Relaxed structures from a DFT study of NH adsorbed on bare α-Al2O3(0001)

They can include metastable forms and reference structures, such as a clean host or a free molecule. Learned potentials proposed many of the starting structures, and made any amorphous part.

A slab (Al56HNO84), relaxed in r2SCAN+rVV10 with the first 35 atoms held:
142
Lattice="12.5758 0 0 -6.2879 10.891 0 0 0 24" pbc="T T F"
Al 0.001 0 5
Al 8.085 1.556 5
Al 3.594 3.112 5
Al -0.897 4.668 5
Al 7.187 6.224 5
Al 2.696 7.78 5
Al -1.796 9.335 5
O 11.002 0.59 5.137
O 1.299 1.069 5.137
O 3.871 1.453 5.137
O 6.511 2.146 5.137
O 9.383 2.625 5.137
O -0.621 3.009 5.137
O 2.019 3.702 5.137
O 4.892 4.181 5.137
O 7.464 4.565 5.137
O -2.472 5.258 5.137
O 0.401 5.737 5.137
O 2.972 6.121 5.137
O 5.612 6.814 5.137
O -4.091 7.293 5.137
O -1.519 7.677 5.137
O 1.121 8.369 5.137
O 3.994 8.848 5.137
O 6.565 9.233 5.137
O -3.37 9.925 5.137
O -0.498 10.404 5.137
O 2.074 10.789 5.137
Al 5.391 1.038 6.002
Al 0.899 2.594 6.002
Al 8.984 4.149 6.002
Al 4.492 5.705 6.002
Al 0.001 7.261 6.002
Al -4.49 8.817 6.002
Al 3.594 10.373 6.002
Al 2.696 0.518 6.282
Al 10.779 2.075 6.283
Al 6.29 3.632 6.283
Al 1.797 5.188 6.284
Al -2.695 6.744 6.285
Al 5.391 8.297 6.284
Al 0.899 9.853 6.282
O 4.281 0.066 7.278
O 6.794 0.562 7.281
O 9.594 0.933 7.28
O -0.213 1.617 7.281
O 2.302 2.118 7.283
O 5.105 2.492 7.279
O 7.87 3.172 7.281
O 10.385 3.671 7.282
O 0.611 4.045 7.282
O 3.378 4.732 7.28
O 5.894 5.229 7.282
O 8.696 5.596 7.277
O -1.113 6.285 7.283
O 1.401 6.785 7.283
O 4.203 7.157 7.282
O 6.969 7.843 7.282
O -3.089 8.34 7.281
O -0.288 8.715 7.283
O 2.479 9.396 7.282
O 4.992 9.894 7.277
O -4.777 10.269 7.277
Al 8.089 1.555 8.176
Al 3.597 3.12 8.171
Al -0.9 4.668 8.177
Al 7.191 6.225 8.175
Al 2.695 7.779 8.178
Al -1.799 9.338 8.174
Al 6.289 10.884 8.158
Al 5.401 1.037 8.573
Al 0.897 2.595 8.583
Al 8.981 4.15 8.583
Al 4.494 5.711 8.585
Al -0.004 7.262 8.584
Al -4.493 8.81 8.611
Al 3.589 10.368 8.585
O 8.369 0.103 9.476
O 11.171 0.485 9.465
O 1.119 0.964 9.475
O 3.891 1.667 9.466
O 6.681 2.031 9.48
O 9.197 2.53 9.479
O -0.611 3.215 9.477
O 2.193 3.586 9.479
O 4.705 4.09 9.478
O 7.474 4.766 9.48
O -2.302 5.142 9.481
O 0.214 5.642 9.48
O 2.982 6.326 9.481
O 5.785 6.704 9.481
O 8.297 7.178 9.459
O -1.514 7.886 9.478
O 1.289 8.256 9.481
O 3.808 8.753 9.48
O 6.569 9.455 9.474
O -3.19 9.827 9.459
O -0.687 10.319 9.485
Al 2.725 0.535 10.401
Al 10.776 2.078 10.472
Al 6.289 3.634 10.475
Al 1.794 5.188 10.478
Al -2.711 6.75 10.476
Al 5.408 8.298 10.49
Al 0.891 9.851 10.477
Al 6.244 10.889 10.72
Al 8.086 1.551 10.757
Al 3.589 3.117 10.758
Al -0.901 4.669 10.759
Al 7.189 6.235 10.755
Al 2.698 7.78 10.759
Al -1.829 9.324 10.761
O 6.965 0.443 11.624
O 9.607 1.133 11.62
O -0.395 1.512 11.609
O 2.465 1.98 11.606
O 5.107 2.692 11.617
O 7.683 3.074 11.623
O -2.019 3.556 11.623
O 0.62 4.244 11.624
O 3.191 4.635 11.628
O 6.067 5.115 11.619
O 8.701 5.806 11.632
O -1.303 6.193 11.622
O 1.57 6.673 11.621
O 4.216 7.364 11.627
O 6.8 7.748 11.627
O -2.95 8.221 11.608
O -0.296 8.923 11.622
O 2.29 9.302 11.628
O 5.165 9.784 11.619
O -4.764 10.427 11.561
O -2.217 10.867 11.616
Al 5.39 1.032 11.725
Al 0.894 2.586 11.779
Al 8.98 4.146 11.756
Al 4.493 5.705 11.762
Al -0.006 7.265 11.755
Al 3.589 10.367 11.79
Al -4.487 8.732 12.152
N -4.701 10.296 13.129
H -3.789 10.736 13.28

A slab (Al56HNO84), relaxed in r2SCAN+rVV10 with the first 35 atoms held:
142
Lattice="12.5758 0 0 -6.2879 10.891 0 0 0 24" pbc="T T F"
Al 0.001 0 5
Al 8.085 1.556 5
Al 3.594 3.112 5
Al -0.897 4.668 5
Al 7.187 6.224 5
Al 2.696 7.78 5
Al -1.796 9.335 5
O 11.002 0.59 5.137
O 1.299 1.069 5.137
O 3.871 1.453 5.137
O 6.511 2.146 5.137
O 9.383 2.625 5.137
O -0.621 3.009 5.137
O 2.019 3.702 5.137
O 4.892 4.181 5.137
O 7.464 4.565 5.137
O -2.472 5.258 5.137
O 0.401 5.737 5.137
O 2.972 6.121 5.137
O 5.612 6.814 5.137
O -4.091 7.293 5.137
O -1.519 7.677 5.137
O 1.121 8.369 5.137
O 3.994 8.848 5.137
O 6.565 9.233 5.137
O -3.37 9.925 5.137
O -0.498 10.404 5.137
O 2.074 10.789 5.137
Al 5.391 1.038 6.002
Al 0.899 2.594 6.002
Al 8.984 4.149 6.002
Al 4.492 5.705 6.002
Al 0.001 7.261 6.002
Al -4.49 8.817 6.002
Al 3.594 10.373 6.002
Al 2.696 0.517 6.285
Al 10.781 2.075 6.282
Al 6.289 3.63 6.283
Al 1.797 5.186 6.284
Al -2.693 6.744 6.284
Al 5.392 8.299 6.281
Al 0.898 9.854 6.283
O 4.282 0.065 7.277
O 6.794 0.562 7.281
O 9.593 0.935 7.281
O -0.215 1.617 7.282
O 2.301 2.117 7.282
O 5.104 2.491 7.281
O 7.871 3.174 7.28
O 10.387 3.672 7.282
O 0.612 4.044 7.283
O 3.379 4.73 7.283
O 5.894 5.231 7.28
O 8.699 5.599 7.277
O -1.111 6.285 7.282
O 1.401 6.783 7.281
O 4.204 7.158 7.284
O 6.971 7.842 7.277
O -3.089 8.337 7.282
O -0.287 8.713 7.283
O 2.477 9.398 7.279
O 4.991 9.898 7.277
O -4.777 10.269 7.28
Al 8.085 1.56 8.176
Al 3.596 3.11 8.177
Al -0.896 4.668 8.178
Al 7.194 6.228 8.157
Al 2.688 7.779 8.171
Al -1.798 9.339 8.175
Al -6.287 10.888 8.173
Al 5.392 1.036 8.583
Al 0.902 2.589 8.584
Al 8.991 4.148 8.585
Al 4.493 5.703 8.582
Al -0.004 7.26 8.585
Al -4.483 8.818 8.61
Al 3.59 10.382 8.572
O 8.377 0.103 9.48
O 11.172 0.469 9.484
O 1.117 0.969 9.477
O 3.886 1.659 9.48
O 6.686 2.033 9.478
O 9.202 2.529 9.476
O -0.606 3.212 9.481
O 2.195 3.587 9.48
O 4.71 4.088 9.477
O 7.472 4.765 9.465
O -2.296 5.145 9.48
O 0.219 5.643 9.481
O 2.987 6.33 9.48
O 5.794 6.711 9.475
O 8.291 7.185 9.474
O -1.51 7.882 9.481
O 1.295 8.253 9.478
O 3.8 8.759 9.465
O 6.561 9.438 9.458
O -3.177 9.82 9.459
O -0.676 10.313 9.479
Al 5.363 8.316 10.4
Al 2.699 0.502 10.475
Al 10.788 2.07 10.476
Al 6.29 3.626 10.472
Al 1.799 5.183 10.478
Al -2.701 6.758 10.49
Al 0.898 9.854 10.475
Al 7.212 6.186 10.719
Al 8.091 1.559 10.757
Al 3.596 3.109 10.759
Al -0.899 4.67 10.758
Al 2.695 7.773 10.758
Al -1.805 9.332 10.755
Al -6.259 10.868 10.759
O 6.973 0.449 11.623
O 9.61 1.143 11.624
O -0.391 1.506 11.621
O 2.477 1.999 11.622
O 5.119 2.698 11.622
O 7.692 3.086 11.62
O -2.012 3.556 11.627
O 0.625 4.247 11.621
O 3.203 4.639 11.624
O 6.077 5.126 11.609
O 8.709 5.804 11.618
O -1.297 6.193 11.627
O 1.58 6.67 11.628
O 4.242 7.368 11.605
O 6.829 7.776 11.561
O -2.921 8.239 11.627
O -0.275 8.92 11.619
O 2.304 9.3 11.617
O 5.175 9.762 11.614
O -4.743 10.45 11.607
O -2.19 10.857 11.632
Al 3.601 10.375 11.727
Al 5.396 1.037 11.756
Al 0.9 2.586 11.756
Al 8.992 4.149 11.79
Al 4.503 5.705 11.775
Al 0.002 7.262 11.762
Al -4.417 8.864 12.152
N 6.91 7.901 13.128
H 6.073 8.47 13.279
